Relaxed crystal structures

SbOF3 (P42/mnm), relaxed in r2SCAN+D4:
{"group": "P4_2/mnm", "cell": {"a": 8.471, "c": 3.718}, "sites": [["Sb", "4f", 0.141, 0.141, 0], ["O", "4g", 0.3799, 0.6201, 0], ["F", "4g", 0.1018, 0.8982, 0], ["F", "8i", 0.1224, 0.3594, 0]]}

SbOF (Pnma), relaxed in r2SCAN+D4:
{"group": "Pnma", "cell": {"a": 5.622, "b": 4.036, "c": 8.5}, "sites": [["Sb", "4c", 0.203, 0.25, 0.9172], ["O", "4c", 0.8783, 0.25, 0.016], ["F", "4c", 0.3871, 0.25, 0.114]]}

Hg2SbF6 (C2/m), relaxed in r2SCAN+D4:
{"group": "C2/m", "cell": {"a": 8.179, "b": 8.045, "c": 10.378, "beta": 110.93}, "sites": [["Hg", "4i", -0.0275, 0, 0.1177], ["Hg", "4i", 0.0556, 0, 0.3926], ["Sb", "4i", 0.51, 0, 0.2484], ["F", "4i", 0.3749, 0, 0.3633], ["F", "4i", 0.645, 0, 0.1336], ["F", "8j", 0.6602, 0.1651, 0.3613], ["F", "8j", 0.3619, 0.1675, 0.1383]]}

Hg2SbF6 (C2/m), relaxed in r2SCAN+D4:
{"group": "C2/m", "cell": {"a": 8.231, "b": 7.993, "c": 9.655, "beta": 92.53}, "sites": [["Hg", "4i", 0.9486, 0, 0.1256], ["Hg", "4i", 0.8727, 0, 0.3918], ["Sb", "4i", 0.4393, 0, 0.2474], ["F", "4i", 0.2767, 0, 0.3824], ["F", "4i", 0.6044, 0, 0.1176], ["F", "8j", 0.5558, 0.167, 0.3507], ["F", "8j", 0.3204, 0.1682, 0.1491]]}

Hg2SbF7 (C2/m), relaxed in r2SCAN+D4:
{"group": "C2/m", "cell": {"a": 7.77, "b": 8.052, "c": 6.702, "beta": 95.23}, "sites": [["Hg", "4i", 0.0035, 0, 0.1878], ["Sb", "2b", 0, 0.5, 0], ["F", "2c", 0, 0, 0.5], ["F", "4i", 0.3545, 0, 0.212], ["F", "8j", 0.6394, 0.1655, 0.1367]]}

Hg2SbF7 (C2/m), relaxed in r2SCAN+D4:
{"group": "C2/m", "cell": {"a": 8.067, "b": 8.026, "c": 12.525, "beta": 116.15}, "sites": [["Hg", "2a", 0, 0, 0], ["Hg", "4i", 0.1007, 0, 0.2258], ["Hg", "2c", 0, 0, 0.5], ["Sb", "4i", 0.5738, 0, 0.2141], ["F", "4i", 0.1664, 0, 0.4195], ["F", "4i", 0.4829, 0, 0.33], ["F", "4i", 0.6782, 0, 0.1064], ["F", "8j", 0.7523, 0.1639, 0.3079], ["F", "8j", 0.4041, 0.1691, 0.129]]}

Hg3Sb2F12 (P-1), relaxed in r2SCAN+D4:
{"group": "P-1", "cell": {"a": 6.327, "b": 6.373, "c": 8.014, "alpha": 94.4, "beta": 99.35, "gamma": 93.49}, "sites": [["Hg", "1a", 0, 0, 0], ["Hg", "2i", 0.2697, 0.0276, 0.2783], ["Sb", "2i", 0.3296, 0.4218, 0.7601], ["F", "1e", 0.5, 0.5, 0], ["F", "1f", 0.5, 0, 0.5], ["F", "2i", 0.0837, 0.4325, 0.862], ["F", "2i", 0.1745, 0.3341, 0.544], ["F", "2i", 0.3286, 0.7129, 0.7403], ["F", "2i", 0.356, 0.1444, 0.8236], ["F", "2i", 0.4, 0.5765, 0.307]]}

Hg3Sb2F12 (C2), relaxed in r2SCAN+D4:
{"group": "C2", "cell": {"a": 9.353, "b": 8.491, "c": 9.235, "beta": 121.85}, "sites": [["Hg", "2a", 0, 0.99, 0], ["Hg", "4c", 0.0026, 0.0257, 0.2784], ["Sb", "4c", 0.0565, 0.5198, 0.2367], ["F", "2b", 0, 0.0963, 0.5], ["F", "2a", 0, 0.4441, 0], ["F", "4c", 0.1296, 0.5842, 0.4589], ["F", "4c", 0.8631, 0.6475, 0.1308], ["F", "4c", 0.236, 0.3772, 0.3112], ["F", "4c", 0.1732, 0.6788, 0.2002], ["F", "4c", 0.9189, 0.3537, 0.2251]]}

Hg2SbF7 (C2), relaxed in r2SCAN+D4:
{"group": "C2", "cell": {"a": 8.246, "b": 7.881, "c": 12.665, "beta": 118.43}, "sites": [["Hg", "2a", 0, 0.26, 0], ["Hg", "2b", 0, 0.1773, 0.5], ["Hg", "4c", 0.9382, 0.1972, 0.281], ["Sb", "4c", 0.4431, 0.2096, 0.2869], ["F", "4c", 0.8536, 0.2563, 0.0885], ["F", "4c", 0.3246, 0.3786, 0.1646], ["F", "4c", 0.3309, 0.3083, 0.372], ["F", "4c", 0.5591, 0.0418, 0.4051], ["F", "4c", 0.2263, 0.0746, 0.2005], ["F", "4c", 0.5437, 0.112, 0.1943], ["F", "4c", 0.6486, 0.3556, 0.3652]]}

Hg2SbF7 (P2/m), relaxed in r2SCAN+D4:
{"group": "P2/m", "cell": {"a": 5.436, "b": 6.098, "c": 11.001, "beta": 104.1}, "sites": [["Hg", "1a", 0, 0, 0], ["Hg", "1c", 0, 0, 0.5], ["Hg", "2m", 0.3915, 0, 0.1869], ["Sb", "2n", 0.0319, 0.5, 0.7416], ["F", "2m", 0.3366, 0, 0.6263], ["F", "2n", 0.1868, 0.5, 0.1488], ["F", "2n", 0.243, 0.5, 0.6296], ["F", "4o", 0.1703, 0.2758, 0.3551], ["F", "4o", 0.2323, 0.2788, 0.8412]]}

Hg3Sb2F12 (P-1), relaxed in r2SCAN+D4:
{"group": "P-1", "cell": {"a": 4.992, "b": 7.539, "c": 8.076, "alpha": 106.66, "beta": 93.09, "gamma": 84.09}, "sites": [["Hg", "1a", 0, 0, 0], ["Hg", "2i", 0.2937, 0.2666, 0.0101], ["Sb", "2i", 0.7941, 0.258, 0.5702], ["F", "1e", 0.5, 0.5, 0], ["F", "1b", 0, 0, 0.5], ["F", "2i", 0.6155, 0.4954, 0.6546], ["F", "2i", 0.1079, 0.3339, 0.7003], ["F", "2i", 0.6914, 0.1751, 0.7554], ["F", "2i", 0.5083, 0.152, 0.4315], ["F", "2i", 0.9379, 0.2938, 0.3737]]}

Hg3Sb2F12 (P-1), relaxed in r2SCAN+D4:
{"group": "P-1", "cell": {"a": 4.955, "b": 8.15, "c": 7.749, "alpha": 102.9, "beta": 99.32, "gamma": 91.78}, "sites": [["Hg", "1e", 0.5, 0.5, 0], ["Hg", "2i", 0.2444, 0.2318, 0.0387], ["Sb", "2i", 0.8524, 0.2344, 0.5308], ["F", "1a", 0, 0, 0], ["F", "1b", 0, 0, 0.5], ["F", "2i", 0.7369, 0.4529, 0.5752], ["F", "2i", 0.2115, 0.3077, 0.6508], ["F", "2i", 0.7669, 0.2014, 0.7495], ["F", "2i", 0.5183, 0.1266, 0.4], ["F", "2i", 0.9517, 0.2426, 0.3087]]}

Hg2SbF7 (C2/m), relaxed in r2SCAN+D4:
{"group": "C2/m", "cell": {"a": 8.736, "b": 6.716, "c": 7.24, "beta": 123.41}, "sites": [["Hg", "4g", 0, 0.313, 0], ["Sb", "2c", 0, 0, 0.5], ["F", "2a", 0, 0, 0], ["F", "4i", 0.2121, 0, 0.4924], ["F", "8j", 0.1079, 0.2007, 0.7229]]}

Hg2SbF7 (C2/m), relaxed in r2SCAN+D4:
{"group": "C2/m", "cell": {"a": 10.863, "b": 12.282, "c": 5.415, "beta": 103.06}, "sites": [["Hg", "2a", 0, 0, 0], ["Hg", "2b", 0, 0.5, 0], ["Hg", "4i", 0.1749, 0, 0.4106], ["Sb", "4e", 0.25, 0.25, 0], ["F", "4i", 0.6371, 0, 0.3166], ["F", "8j", 0.3464, 0.1337, 0.1821], ["F", "8j", 0.1503, 0.1459, 0.7819], ["F", "8j", 0.1365, 0.2438, 0.2161]]}

Hg2SbF7 (Cmcm), relaxed in r2SCAN+D4:
{"group": "Cmcm", "cell": {"a": 6.703, "b": 12.036, "c": 8.817}, "sites": [["Hg", "8e", 0.3126, 0, 0], ["Sb", "4c", 0, 0.239, 0.25], ["F", "4a", 0, 0, 0], ["F", "8g", 0.2017, 0.1273, 0.25], ["F", "8g", 0.2005, 0.3514, 0.25], ["F", "8f", 0, 0.241, 0.0363]]}
